Relaxed surfaces of Sc2GaSi2 (P4/mbm)

Miller indices refer to the conventional cell with roughly a = 6.6 Å, c = 3.9 Å. A slab's termination, or an adsorbate's site, needn't be the most stable one. Unless it was free, the lattice is the bulk crystal's, which may come from another functional.

A (110) slab (6 Ga, 12 Sc and 12 Si atoms), relaxed in r2SCAN:
30
Lattice="3.9826 0 0 0 9.323 0 0 0 28.8845" pbc="T T F"
Ga 1.991 0.027 7.679
Sc 0 2.032 8.183
Si 1.991 6.985 8.575
Si 1.991 3.476 9.513
Sc 0 5.389 9.738
Sc 0 8.596 9.841
Si 1.991 1.175 9.881
Si 1.991 6.997 10.918
Sc 0 2.404 11.423
Ga 1.991 4.687 12.02
Ga 1.991 0.019 12.14
Sc 0 7.006 12.804
Si 1.991 2.394 13.281
Sc 0 0.742 14.442
Sc 0 4.033 14.442
Si 1.991 5.873 14.442
Si 1.991 8.186 14.442
Si 1.991 2.394 15.603
Sc 0 7.006 16.08
Ga 1.991 0.019 16.745
Ga 1.991 4.687 16.864
Sc 0 2.404 17.462
Si 1.991 6.997 17.966
Si 1.991 1.175 19.004
Sc 0 8.596 19.043
Sc 0 5.389 19.146
Si 1.991 3.476 19.371
Si 1.991 6.985 20.309
Sc 0 2.032 20.701
Ga 1.991 0.027 21.206

A (110) slab (6 Ga, 12 Sc and 12 Si atoms), relaxed in r2SCAN with the first 12 atoms held:
30
Lattice="3.9826 0 0 0 9.323 0 0 0 28.3963" pbc="T T F"
Si 1.991 6.992 11.623
Sc 0 2.331 12.111
Ga 1.991 0 12.794
Ga 1.991 4.661 12.794
Sc 0 6.992 13.476
Si 1.991 2.331 13.964
Sc 0 0.682 15.124
Sc 0 3.979 15.124
Si 1.991 5.832 15.124
Si 1.991 8.153 15.124
Si 1.991 2.331 16.285
Sc 0 6.992 16.773
Sc 0 6.992 7.577
Ga 1.991 4.724 8.085
Ga 1.991 9.261 8.085
Sc 0 2.331 8.729
Si 1.991 6.992 9.303
Si 1.991 1.165 10.348
Si 1.991 3.496 10.348
Sc 0 5.358 10.534
Sc 0 8.627 10.534
Ga 1.991 0.005 17.479
Ga 1.991 4.657 17.479
Sc 0 2.331 18.214
Si 1.991 6.992 18.664
Si 1.991 1.17 19.78
Si 1.991 3.492 19.78
Sc 0 5.361 19.857
Sc 0 8.623 19.857
Si 1.991 6.992 20.964

A (310) slab (10 Ga, 20 Sc and 20 Si atoms), relaxed in r2SCAN:
50
Lattice="3.9826 0 0 0 20.8468 0 0 0 24.2856" pbc="T T F"
Si 1.991 18.649 7.519
Sc 0 12.483 7.672
Si 1.991 1.716 7.832
Sc 0 8.618 7.812
Si 1.991 6.782 7.896
Ga 1.991 14.548 8.08
Sc 0 20.494 8.086
Si 1.991 10.529 8.165
Ga 1.991 4.253 8.281
Sc 0 16.986 8.393
Si 1.991 12.47 9.53
Sc 0 2.574 9.726
Sc 0 5.968 9.707
Si 1.991 0.644 9.929
Ga 1.991 8.297 10.025
Ga 1.991 18.778 9.972
Si 1.991 16.096 10.085
Sc 0 10.682 10.376
Sc 0 14.084 10.508
Si 1.991 4.208 10.74
Sc 0 20.565 11.594
Si 1.991 6.271 11.751
Sc 0 17.054 11.831
Ga 1.991 2.085 12.143
Si 1.991 9.918 12.079
Ga 1.991 12.508 12.143
Si 1.991 15.098 12.207
Sc 0 7.962 12.454
Si 1.991 18.745 12.535
Sc 0 4.451 12.691
Si 1.991 20.808 13.546
Sc 0 10.932 13.778
Sc 0 14.334 13.909
Si 1.991 8.92 14.201
Ga 1.991 6.239 14.314
Ga 1.991 16.719 14.261
Si 1.991 3.525 14.356
Sc 0 1.595 14.559
Sc 0 19.048 14.579
Si 1.991 12.546 14.755
Sc 0 8.031 15.892
Ga 1.991 20.763 16.005
Si 1.991 14.487 16.12
Sc 0 4.522 16.2
Ga 1.991 10.468 16.205
Si 1.991 18.234 16.39
Si 1.991 2.454 16.454
Sc 0 16.398 16.474
Sc 0 12.533 16.613
Si 1.991 6.367 16.766

A (210) slab (16 Ga, 32 Sc and 32 Si atoms), relaxed in r2SCAN:
80
Lattice="3.9826 0 0 0 29.4819 0 0 0 26.6928" pbc="T T F"
Ga 1.991 28.211 7.674
Si 1.991 10.608 7.791
Si 1.991 25.605 7.78
Si 1.991 21.73 7.865
Si 1.991 6.776 8.013
Sc 0 8.654 8.335
Sc 0 23.603 8.263
Sc 0 15.675 8.777
Sc 0 0.649 8.914
Ga 1.991 17.772 8.933
Sc 0 20.188 8.903
Ga 1.991 2.94 9.094
Sc 0 5.269 9.087
Sc 0 11.838 9.345
Si 1.991 13.841 9.496
Sc 0 26.69 9.482
Si 1.991 9.927 9.983
Si 1.991 24.802 9.992
Si 1.991 28.475 10.135
Ga 1.991 22.198 10.294
Ga 1.991 7.31 10.429
Si 1.991 15.902 10.648
Si 1.991 19.582 10.695
Si 1.991 1.175 10.868
Si 1.991 4.719 10.918
Sc 0 17.633 11.374
Sc 0 2.844 11.642
Ga 1.991 11.795 11.706
Sc 0 14.192 11.686
Sc 0 9.355 11.79
Sc 0 24.163 11.796
Ga 1.991 26.543 11.901
Sc 0 28.968 12.043
Sc 0 20.755 12.333
Sc 0 5.954 12.507
Si 1.991 18.852 12.905
Si 1.991 22.505 12.928
Si 1.991 7.727 13.012
Si 1.991 4.063 13.184
Ga 1.991 16.228 13.204
Ga 1.991 1.461 13.489
Si 1.991 13.626 13.509
Si 1.991 9.962 13.681
Si 1.991 24.666 13.765
Si 1.991 28.319 13.788
Sc 0 11.735 14.185
Sc 0 26.416 14.36
Sc 0 18.203 14.649
Ga 1.991 20.628 14.792
Sc 0 8.335 14.903
Sc 0 23.008 14.896
Sc 0 3.497 15.007
Ga 1.991 5.895 14.987
Sc 0 14.845 15.051
Sc 0 0.056 15.319
Si 1.991 12.971 15.775
Si 1.991 16.514 15.825
Si 1.991 1.787 16.044
Si 1.991 27.589 15.998
Ga 1.991 10.379 16.263
Ga 1.991 24.973 16.399
Si 1.991 18.696 16.558
Si 1.991 7.762 16.709
Si 1.991 22.369 16.7
Si 1.991 3.849 17.197
Sc 0 20.481 17.211
Sc 0 5.851 17.347
Sc 0 12.42 17.605
Ga 1.991 14.749 17.599
Sc 0 17.04 17.779
Sc 0 26.983 17.79
Ga 1.991 29.399 17.76
Sc 0 2.014 17.916
Sc 0 9.035 18.358
Sc 0 23.568 18.429
Si 1.991 10.913 18.68
Si 1.991 25.441 18.828
Si 1.991 7.082 18.902
Si 1.991 21.566 18.912
Ga 1.991 18.96 19.019

A (100) slab (8 Ga, 16 Sc and 16 Si atoms), relaxed in r2SCAN:
40
Lattice="3.9826 0 0 0 13.1847 0 0 0 28.0847" pbc="T T F"
Ga 1.991 13.102 7.619
Si 1.991 3.864 8.306
Si 1.991 10.623 8.25
Sc 0 2.033 8.489
Sc 0 8.879 8.71
Sc 0 5.252 9.565
Sc 0 11.964 9.652
Si 1.991 7.341 9.774
Si 1.991 0.81 9.983
Ga 1.991 3.274 10.715
Ga 1.991 9.873 10.728
Si 1.991 5.783 11.534
Si 1.991 12.363 11.631
Sc 0 1.164 11.942
Sc 0 7.756 11.876
Sc 0 4.478 12.893
Sc 0 11.047 12.911
Si 1.991 2.498 13.212
Si 1.991 9.084 13.203
Ga 1.991 6.602 14.004
Ga 1.991 13.175 14.081
Si 1.991 4.095 14.873
Si 1.991 10.693 14.882
Sc 0 2.115 15.192
Sc 0 8.731 15.173
Sc 0 5.428 16.143
Sc 0 12.021 16.209
Si 1.991 7.414 16.454
Si 1.991 0.809 16.55
Ga 1.991 3.318 17.369
Ga 1.991 9.904 17.357
Si 1.991 5.783 18.102
Si 1.991 12.436 18.311
Sc 0 7.814 18.433
Sc 0 1.34 18.52
Sc 0 10.898 19.375
Sc 0 4.56 19.595
Si 1.991 2.728 19.779
Si 1.991 9.154 19.835
Ga 1.991 6.675 20.466

A (211) slab (20 Ga, 40 Sc and 40 Si atoms), relaxed in r2SCAN:
100
Lattice="10.138 0 0 4.6936 14.4097 0 0 0 26.7479" pbc="T T F"
Ga 0.857 1.587 7.623
Si 4.546 4.281 8.144
Si 11.458 6.052 8.234
Si 11.894 11.478 8.163
Si 8.688 13.282 8.216
Sc 6.762 5.837 8.38
Sc 14.131 12.989 8.394
Sc 3.676 1.693 8.559
Ga 6.675 2.952 8.644
Sc 11.179 8.861 8.604
Ga 3.891 10.076 8.619
Sc 9.612 3.949 8.692
Si 6.505 13.951 8.744
Si 8.74 1.282 8.786
Si 9.293 6.703 8.802
Si 6.019 8.523 8.816
Sc 6.78 11.197 8.76
Sc 3.767 6.873 9.078
Sc 11.153 14.043 9.09
Ga 9.665 11.264 9.424
Ga 2.334 4.123 9.56
Sc 8.343 8.694 10.494
Si 5.558 1.671 10.641
Sc 0.916 1.45 10.656
Si 6.067 7.074 10.686
Si 12.976 8.868 10.677
Si 13.439 14.273 10.706
Sc 5.235 4.475 10.952
Ga 8.224 5.568 10.969
Sc 12.638 11.662 10.957
Ga 5.475 12.795 11.003
Sc 11.127 6.722 11.062
Sc 8.389 13.931 11.056
Si 3.413 2.328 11.283
Si 10.367 4.097 11.294
Si 10.825 9.524 11.291
Si 7.65 11.324 11.291
Sc 8.047 2.473 11.436
Sc 5.333 9.683 11.448
Ga 3.89 6.951 12.144
Ga 11.268 14.154 12.142
Sc 9.912 11.492 12.943
Sc 2.498 4.284 12.952
Si 10.332 2.633 13.086
Si 7.116 4.437 13.062
Si 7.638 9.819 13.058
Si 4.396 11.641 13.069
Sc 9.546 0.034 13.309
Sc 6.834 7.244 13.305
Ga 9.758 8.352 13.34
Ga 2.351 1.199 13.408
Sc 5.275 2.307 13.443
Sc 12.702 9.517 13.439
Si 4.994 5.114 13.686
Si 11.915 6.917 13.662
Si 12.407 12.319 13.678
Si 9.165 14.141 13.69
Sc 9.611 5.266 13.796
Sc 6.891 12.468 13.805
Ga 8.22 2.599 14.604
Ga 5.535 9.806 14.606
Sc 4.063 7.078 15.312
Sc 11.47 14.277 15.3
Si 1.284 0.027 15.457
Si 11.88 5.454 15.454
Si 8.697 7.222 15.464
Si 9.153 12.637 15.457
Sc 0.983 2.829 15.686
Sc 8.414 10.029 15.692
Ga 11.328 11.165 15.745
Ga 3.886 3.983 15.779
Sc 6.875 5.076 15.796
Sc 4.165 12.299 15.791
Si 3.364 9.688 16.042
Si 9.271 0.683 16.071
Si 6.043 2.476 16.062
Si 6.551 7.88 16.107
Sc 11.194 8.101 16.092
Sc 3.766 0.857 16.254
Ga 9.776 5.428 17.188
Ga 7.138 12.696 17.324
Sc 8.342 2.678 17.67
Sc 5.651 9.918 17.657
Si 6.091 1.028 17.932
Si 2.816 2.848 17.946
Si 3.37 8.269 17.962
Si 10.298 10.009 18.003
Sc 10.023 12.763 17.988
Sc 0.93 0.69 18.144
Sc 2.497 5.602 18.056
Ga 5.435 6.599 18.104
Ga 12.912 13.884 18.129
Sc 8.433 7.857 18.189
Sc 5.348 3.714 18.368
Sc 12.81 10.971 18.354
Si 10.789 3.499 18.514
Si 8.115 10.679 18.532
Si 7.564 5.27 18.604
Si 4.909 12.483 18.585
Ga 11.253 7.963 19.125

A (201) slab (10 Ga, 20 Sc and 20 Si atoms), relaxed in r2SCAN:
50
Lattice="6.5924 0 0 0 10.3395 0 0 0 26.3213" pbc="T T F"
Si 4.149 5.076 7.377
Si 5.74 10.245 7.377
Sc 4.453 2.273 7.774
Sc 5.436 7.442 7.774
Ga 6.561 4.629 8.061
Ga 3.327 9.799 8.061
Sc 1.166 1.589 8.488
Si 2.442 3.984 8.534
Sc 2.13 6.759 8.488
Si 0.854 9.154 8.534
Si 5.832 3.018 9.953
Si 4.056 8.188 9.953
Sc 5.467 0.171 10.285
Sc 4.421 5.341 10.285
Ga 3.33 2.443 10.579
Ga 6.559 7.613 10.579
Sc 1.172 4.733 11.007
Sc 2.124 9.903 11.007
Si 0.842 1.941 11.249
Si 2.455 7.111 11.249
Si 4.112 0.916 12.516
Si 5.776 6.086 12.516
Sc 5.461 3.277 12.809
Sc 4.428 8.446 12.809
Ga 0 0.399 13.161
Ga 3.296 5.569 13.161
Sc 2.164 2.691 13.512
Sc 1.132 7.861 13.512
Si 0.816 5.052 13.806
Si 2.48 10.221 13.806
Si 4.138 4.027 15.072
Si 5.751 9.197 15.072
Sc 4.468 1.234 15.314
Sc 5.421 6.404 15.314
Ga 0.034 3.525 15.743
Ga 3.262 8.694 15.743
Sc 1.125 0.627 16.036
Sc 2.171 5.797 16.036
Si 2.536 2.95 16.368
Si 0.76 8.12 16.368
Si 5.738 1.983 17.787
Sc 4.463 4.379 17.833
Si 4.15 7.153 17.787
Sc 5.426 9.548 17.833
Ga 3.265 1.339 18.261
Ga 0.031 6.509 18.261
Sc 1.157 3.695 18.548
Sc 2.139 8.865 18.548
Si 0.853 0.892 18.944
Si 2.443 6.062 18.944

A (221) slab (12 Ga, 24 Sc and 24 Si atoms), relaxed in r2SCAN with the first 25 atoms held:
60
Lattice="9.323 0 0 4.6615 9.229 0 0 0 26.3851" pbc="T T F"
Si 2.331 2.21 10.889
Si 6.992 6.83 10.88
Sc 5.344 9.135 10.884
Sc 8.641 9.135 10.884
Sc 6.992 4.176 11.473
Si 5.832 1.624 11.89
Si 8.153 1.624 11.89
Ga 4.661 6.239 11.89
Ga 9.323 6.239 11.89
Sc 11.654 8.302 12.307
Si 2.331 1.038 12.892
Sc 3.979 3.343 12.896
Sc 10.005 3.343 12.896
Si 11.654 5.648 12.9
Sc 6.992 7.613 13.485
Ga 4.661 0.447 13.902
Ga 9.323 0.447 13.902
Si 5.832 5.061 13.902
Si 8.153 5.061 13.902
Sc 6.992 2.51 14.319
Si 2.331 4.475 14.903
Sc 3.979 6.78 14.908
Sc 10.005 6.78 14.908
Si 11.654 9.085 14.912
Sc 2.331 1.821 15.496
Sc 11.654 6.508 7.579
Si 3.494 3.992 7.799
Si 10.49 3.992 7.799
Ga 4.631 8.483 7.888
Ga 9.354 8.483 7.888
Sc 2.331 1.492 8.302
Si 6.992 3.432 8.642
Si 6.992 7.924 8.745
Sc 5.349 5.627 8.951
Sc 8.636 5.627 8.951
Sc 6.992 0.776 9.391
Ga 4.735 2.708 9.642
Ga 9.25 2.708 9.642
Si 10.483 7.431 9.869
Si 12.824 7.431 9.869
Sc 11.654 4.866 10.327
Ga 4.642 3.885 15.918
Ga 9.342 3.885 15.918
Si 5.814 8.508 15.94
Si 8.17 8.508 15.94
Sc 6.992 5.975 16.268
Si 6.992 3.316 16.883
Sc 5.359 1.018 17.011
Sc 8.626 1.018 17.011
Si 11.654 7.955 17.015
Sc 11.654 5.227 17.496
Si 3.492 2.742 18.048
Si 10.492 2.742 18.048
Ga 4.702 7.334 17.969
Ga 9.283 7.334 17.969
Sc 2.331 0.134 18.298
Sc 5.427 4.521 18.732
Sc 8.558 4.521 18.732
Si 6.992 2.277 18.938
Si 6.992 6.779 19.072

A (301) slab (12 Ga, 24 Sc and 24 Si atoms), relaxed in r2SCAN with the first 23 atoms held:
60
Lattice="6.5924 0 0 0 13.6459 0 0 0 26.3854" pbc="T T F"
Sc 1.166 9.432 11.239
Ga 3.296 7.125 11.298
Sc 5.427 4.819 11.357
Si 4.117 2.442 11.542
Si 0.82 6.729 12.016
Sc 2.13 4.353 12.201
Ga 0 2.046 12.26
Sc 4.462 13.385 12.319
Si 5.772 11.009 12.504
Si 2.476 1.649 12.978
Ga 3.296 10.612 13.222
Sc 1.166 12.919 13.163
Sc 5.427 8.306 13.281
Si 4.117 5.929 13.466
Si 0.82 10.216 13.94
Sc 2.13 7.84 14.125
Sc 4.462 3.226 14.243
Ga 0 5.533 14.184
Si 5.772 0.85 14.428
Si 2.476 5.137 14.902
Ga 3.296 0.453 15.146
Sc 1.166 2.76 15.087
Sc 5.427 11.793 15.205
Si 4.136 9.1 7.637
Sc 5.375 11.504 7.616
Ga 3.226 13.599 7.579
Si 0.73 13.338 8.075
Ga 6.529 8.789 8.426
Sc 2.078 10.967 8.412
Sc 4.416 6.406 8.547
Si 5.736 4.048 8.553
Si 2.428 8.239 8.976
Sc 5.409 1.341 9.283
Ga 3.301 3.668 9.304
Sc 1.148 5.88 9.363
Si 4.104 12.572 9.679
Si 0.794 3.195 9.97
Sc 2.099 0.833 10.259
Ga 0.017 12.188 10.294
Sc 4.415 9.865 10.45
Si 5.813 7.537 10.545
Si 2.486 11.775 11.108
Si 4.102 9.427 15.367
Si 0.781 0.049 15.888
Sc 2.178 11.349 16
Ga 0.03 9.05 16.115
Sc 4.479 6.759 16.211
Si 5.763 4.381 16.469
Si 2.53 8.608 16.899
Sc 5.442 1.698 17.077
Ga 3.259 3.897 17.087
Sc 1.096 6.27 17.056
Si 4.147 12.997 17.439
Sc 2.162 1.182 17.9
Si 0.846 3.554 17.875
Sc 4.532 10.263 17.981
Ga 0.036 12.506 18.042
Si 5.921 7.937 18.294
Sc 1.053 9.889 18.698
Si 2.474 12.148 18.814
